Relaxed structures: Fm-3m YSb(100) on Fm-3m Rh(100)

2 cells of YSb(100) on 5 of Rh(100), with [010] along [01-3]; the film is strained by −3.1% and −3.1% in the plane and +0.7% along its normal. The learned potential PET-MAD placed the film on the substrate, for up to three pairs of terminations. DFT then relaxed up to 6 Å on each side of the interface, with the rest of the substrate held and the rest of the film rigid, and the same atoms of each slab alone.

The interface (35 Rh, 8 Sb and 8 Y atoms), relaxed in r2SCAN+rVV10:
51
Lattice="2.6831 5.3662 0 -5.3662 2.6831 0 0 0 38.4" pbc="T T F"
Rh -5.361 2.68 7.682
Rh -2.678 2.68 7.682
Rh 0.005 2.68 7.682
Rh -2.678 5.363 7.682
Rh 0.005 5.363 7.682
Rh -1.34 1.339 9.49
Rh -4.023 4.022 9.49
Rh -1.34 4.022 9.49
Rh 1.343 4.022 9.49
Rh -1.34 6.706 9.49
Rh -5.366 2.683 11.383
Rh -2.683 2.683 11.383
Rh 0.001 2.683 11.383
Rh -2.683 5.366 11.383
Rh 0.001 5.366 11.383
Rh -1.342 1.342 13.278
Rh -4.025 4.025 13.278
Rh -1.342 4.025 13.278
Rh 1.342 4.025 13.278
Rh -1.342 6.708 13.278
Rh 0 0 15.199
Rh -2.684 2.685 15.166
Rh -0.001 2.682 15.166
Rh -2.681 5.367 15.167
Rh 0.002 5.364 15.168
Rh -1.348 1.382 17.06
Rh -3.984 4.03 17.06
Rh -1.34 4.024 17.084
Rh 1.303 4.015 17.06
Rh -1.334 6.67 17.06
Rh 0 0 18.759
Rh -2.705 2.712 18.975
Rh -0.026 2.663 18.971
Rh 0.019 5.338 18.964
Rh -2.651 5.387 18.968
Sb -2.634 1.328 21.248
Sb -4.01 5.357 21.249
Y -1.322 4.025 21.308
Y -2.638 8.025 21.395
Y -2.651 1.329 24.386
Sb -1.311 4.013 24.434
Y -3.994 5.355 24.387
Sb -5.334 2.671 24.489
Sb -2.651 1.329 27.484
Sb -3.993 5.354 27.484
Y -5.334 2.67 27.579
Y -1.309 4.012 27.579
Y -2.653 1.33 30.487
Y -3.995 5.355 30.487
Sb -5.335 2.671 30.789
Sb -1.31 4.013 30.789

The strained slab of Fm-3m YSb(100) alone (8 Sb and 8 Y atoms), relaxed in r2SCAN+rVV10:
16
Lattice="2.6831 5.3662 0 -5.3662 2.6831 0 0 0 23.04" pbc="T T F"
Sb -2.645 1.326 6.716
Sb -3.986 5.351 6.717
Y -5.327 2.668 6.982
Y -1.303 4.009 6.982
Y -2.644 1.326 9.91
Y -3.986 5.351 9.909
Sb -5.327 2.667 10.01
Sb -1.302 4.009 10.01
Sb -2.644 1.326 13.025
Sb -3.986 5.35 13.025
Y -5.327 2.666 13.12
Y -1.302 4.008 13.12
Y -2.646 1.327 16.028
Y -3.988 5.351 16.028
Sb -5.328 2.668 16.33
Sb -1.303 4.009 16.33
